Relaxed structures: P63/mmc C(0001) on C2/m Ga2O3(100)

10 cells of C(0001) on 3 of Ga2O3(100), with [5-4-10] along [011]; the film is strained by +3.7% and −2.3% in the plane and +0.3% along its normal. The learned potential PET-MAD placed the film on the substrate, for up to three pairs of terminations. DFT then relaxed up to 6 Å on each side of the interface, with the rest of the substrate held and the rest of the film rigid, and the same atoms of each slab alone.

The interface (C80Ga48O72), relaxed in r2SCAN+rVV10:
200
Lattice="3.0397 5.807 0 -6.0793 5.807 0 0 0 50.4" pbc="T T F"
O -4.56 4.522 7.487
O -1.52 4.522 7.487
O 1.52 4.522 7.487
O -4.562 7.026 7.468
O -1.522 7.026 7.468
O 1.518 7.026 7.468
Ga -3.041 5.777 7.745
Ga -0.002 5.777 7.745
Ga -3.041 11.584 7.745
Ga -1.52 2.866 8.346
Ga -4.56 8.673 8.346
Ga -1.52 8.673 8.346
O 0 2.854 9.408
O -3.04 8.661 9.408
O -0.001 8.661 9.408
O -3.04 5.8 9.636
O 0 5.8 9.636
O -3.04 11.607 9.636
Ga -4.559 5.769 10.651
Ga -1.52 5.769 10.651
Ga 1.52 5.768 10.651
Ga -3.042 2.958 11.357
Ga -0.002 2.958 11.357
Ga -3.042 8.765 11.357
O -1.522 4.153 11.492
O 1.518 4.153 11.492
O -1.522 9.96 11.492
O -1.521 1.573 11.561
O -4.561 7.38 11.561
O -1.521 7.38 11.561
O 0 2.749 13.38
O -3.04 8.556 13.38
O 0 8.556 13.38
O 0 0.141 13.468
O -3.04 5.948 13.468
O 0 5.948 13.468
Ga -4.559 7.16 13.548
Ga -1.52 7.16 13.548
Ga 1.52 7.16 13.548
Ga -3.04 4.341 14.356
Ga 0 4.341 14.356
Ga -3.04 10.148 14.356
O -1.52 4.299 15.395
O 1.52 4.299 15.395
O -1.52 10.106 15.395
O -1.52 1.485 15.478
O -4.559 7.292 15.478
O -1.52 7.292 15.478
Ga 0 1.442 16.517
Ga -3.04 7.249 16.517
Ga 0 7.249 16.517
Ga -4.559 4.431 17.325
Ga -1.52 4.431 17.325
Ga 1.52 4.43 17.325
O -3.04 5.643 17.405
O 0 5.643 17.405
O -3.04 11.45 17.405
O -3.04 3.035 17.493
O 0 3.035 17.493
O -3.04 8.842 17.493
O -1.52 4.206 19.322
O 1.52 4.206 19.322
O -1.52 10.013 19.322
O -1.52 1.599 19.41
O -4.559 7.405 19.41
O -1.52 7.405 19.41
Ga 0 2.811 19.49
Ga -3.04 8.618 19.49
Ga 0 8.618 19.49
Ga -4.559 5.799 20.297
Ga -1.52 5.799 20.297
Ga 1.52 5.799 20.297
O -3.04 5.756 21.336
O 0 5.756 21.336
O -3.04 11.563 21.336
O -3.04 2.942 21.42
O 0 2.942 21.42
O -3.04 8.749 21.42
Ga -1.52 2.9 22.459
Ga -4.559 8.707 22.459
Ga -1.52 8.707 22.459
Ga 0 0.081 23.266
Ga -3.04 5.888 23.266
Ga 0 5.888 23.266
O -4.559 7.1 23.346
O -1.52 7.1 23.346
O 1.52 7.1 23.346
O -4.559 4.492 23.434
O -1.52 4.492 23.434
O 1.52 4.492 23.434
O -3.039 3.083 25.326
O 0 3.084 25.331
O -3.042 5.667 25.257
O -0.003 5.667 25.256
O -3.043 8.892 25.33
O -3.037 11.473 25.258
Ga -1.521 4.28 25.449
Ga 1.519 4.283 25.449
Ga -1.52 10.085 25.449
Ga -0.001 1.47 26.176
Ga -3.04 7.277 26.177
Ga -0.002 7.278 26.173
O -4.561 7.24 27.196
O -1.519 7.241 27.198
O 1.517 7.242 27.195
O -4.56 4.384 27.401
O -1.519 4.384 27.401
O 1.521 4.386 27.4
Ga -3.04 4.367 28.458
Ga 0.001 4.37 28.457
Ga -3.04 10.172 28.459
Ga -1.515 1.463 29.082
Ga -4.56 7.269 29.088
Ga -1.523 7.265 29.087
O 0.001 0.204 29.335
O 0.002 2.721 29.323
O -3.042 6.013 29.336
O 0.002 6.019 29.329
O -3.041 8.522 29.328
O 0 8.518 29.319
C -0.346 1.942 32.429
C 1.064 2.329 32.417
C -1.368 2.908 32.428
C 1.477 3.688 32.418
C -0.951 4.264 32.42
C 0.457 4.652 32.42
C -3.384 4.848 32.424
C -1.973 5.227 32.417
C -4.409 5.809 32.424
C 0.871 6.009 32.434
C 2.279 6.392 32.437
C -1.56 6.586 32.42
C -0.15 6.976 32.436
C -3.993 7.168 32.414
C -2.581 7.555 32.419
C 0.262 8.334 32.439
C -2.17 8.914 32.428
C -0.762 9.299 32.432
C -3.193 9.879 32.426
C -2.778 11.233 32.432
C -0.251 1.884 35.813
C 0.162 3.242 35.812
C 1.572 3.625 35.813
C -2.269 3.821 35.813
C -0.861 4.207 35.813
C -3.291 4.786 35.813
C 1.987 4.982 35.813
C -0.444 5.562 35.813
C 0.965 5.947 35.814
C -2.875 6.142 35.812
C -1.466 6.528 35.813
C -5.308 6.723 35.812
C -3.898 7.109 35.812
C 1.379 7.304 35.814
C -1.053 7.886 35.813
C 0.356 8.271 35.813
C -3.484 8.467 35.812
C -2.074 8.853 35.813
C -1.66 10.21 35.813
C -2.684 11.173 35.813
C -0.401 2.047 39.17
C 1.009 2.433 39.171
C -1.422 3.014 39.171
C 1.423 3.789 39.17
C -1.009 4.37 39.17
C 0.401 4.756 39.171
C -3.441 4.95 39.17
C -2.03 5.337 39.171
C -4.462 5.918 39.171
C 0.815 6.112 39.17
C 2.225 6.498 39.171
C -1.617 6.692 39.17
C -0.207 7.079 39.171
C -4.049 7.273 39.17
C -2.638 7.66 39.171
C 0.207 8.434 39.17
C -2.225 9.015 39.17
C -0.814 9.402 39.171
C -3.246 9.983 39.171
C -2.833 11.338 39.17
C -0.327 2.03 42.719
C 0.087 3.385 42.718
C 1.497 3.772 42.719
C -2.345 3.966 42.718
C -0.935 4.353 42.719
C -3.367 4.933 42.719
C 1.91 5.127 42.718
C -0.521 5.708 42.718
C 0.889 6.095 42.719
C -2.953 6.289 42.718
C -1.543 6.676 42.719
C -5.385 6.869 42.718
C -3.974 7.256 42.719
C 1.303 7.45 42.718
C -1.129 8.031 42.718
C 0.281 8.418 42.719
C -3.561 8.611 42.718
C -2.151 8.998 42.719
C -1.737 10.354 42.718
C -2.759 11.321 42.719

The strained slab of P63/mmc C(0001) alone (C80), relaxed in r2SCAN+rVV10:
80
Lattice="3.0397 5.807 0 -6.0793 5.807 0 0 0 24" pbc="T T F"
C -0.422 2.026 6.906
C 0.989 2.409 6.908
C -1.443 2.989 6.907
C 1.405 3.767 6.908
C -1.027 4.346 6.908
C 0.383 4.732 6.91
C -3.46 4.931 6.906
C -2.049 5.313 6.909
C -4.483 5.895 6.908
C 0.796 6.091 6.908
C 2.207 6.474 6.905
C -1.635 6.671 6.91
C -0.226 7.054 6.908
C -4.067 7.252 6.909
C -2.657 7.639 6.908
C 0.188 8.411 6.906
C -2.242 8.996 6.907
C -0.832 9.38 6.904
C -3.264 9.959 6.91
C -2.852 11.317 6.906
C -0.326 1.968 10.325
C 0.087 3.327 10.321
C 1.496 3.711 10.317
C -2.341 3.913 10.326
C -0.932 4.294 10.316
C -3.364 4.877 10.323
C 1.913 5.068 10.318
C -0.519 5.652 10.32
C 0.892 6.035 10.32
C -2.95 6.234 10.322
C -1.541 6.621 10.317
C -5.381 6.812 10.324
C -3.974 7.197 10.32
C 1.303 7.393 10.326
C -1.125 7.977 10.321
C 0.285 8.362 10.323
C -3.558 8.553 10.316
C -2.149 8.94 10.322
C -1.734 10.297 10.325
C -2.758 11.263 10.325
C -0.398 2.03 13.74
C 1.013 2.417 13.74
C -1.419 2.998 13.74
C 1.426 3.772 13.74
C -1.006 4.353 13.74
C 0.405 4.74 13.74
C -3.438 4.934 13.74
C -2.027 5.321 13.74
C -4.459 5.901 13.74
C 0.818 6.095 13.74
C 2.229 6.482 13.74
C -1.614 6.676 13.74
C -0.203 7.063 13.74
C -4.045 7.256 13.74
C -2.635 7.643 13.74
C 0.21 8.418 13.74
C -2.222 8.999 13.74
C -0.811 9.385 13.74
C -3.243 9.966 13.74
C -2.83 11.321 13.74
C -0.324 2.013 17.288
C 0.09 3.369 17.288
C 1.5 3.755 17.288
C -2.342 3.949 17.288
C -0.931 4.336 17.288
C -3.363 4.917 17.288
C 1.914 5.111 17.288
C -0.518 5.691 17.288
C 0.892 6.078 17.288
C -2.95 6.272 17.288
C -1.54 6.659 17.288
C -5.381 6.853 17.288
C -3.971 7.24 17.288
C 1.306 7.434 17.288
C -1.126 8.014 17.288
C 0.284 8.401 17.288
C -3.558 8.595 17.288
C -2.147 8.982 17.288
C -1.734 10.337 17.288
C -2.755 11.305 17.288
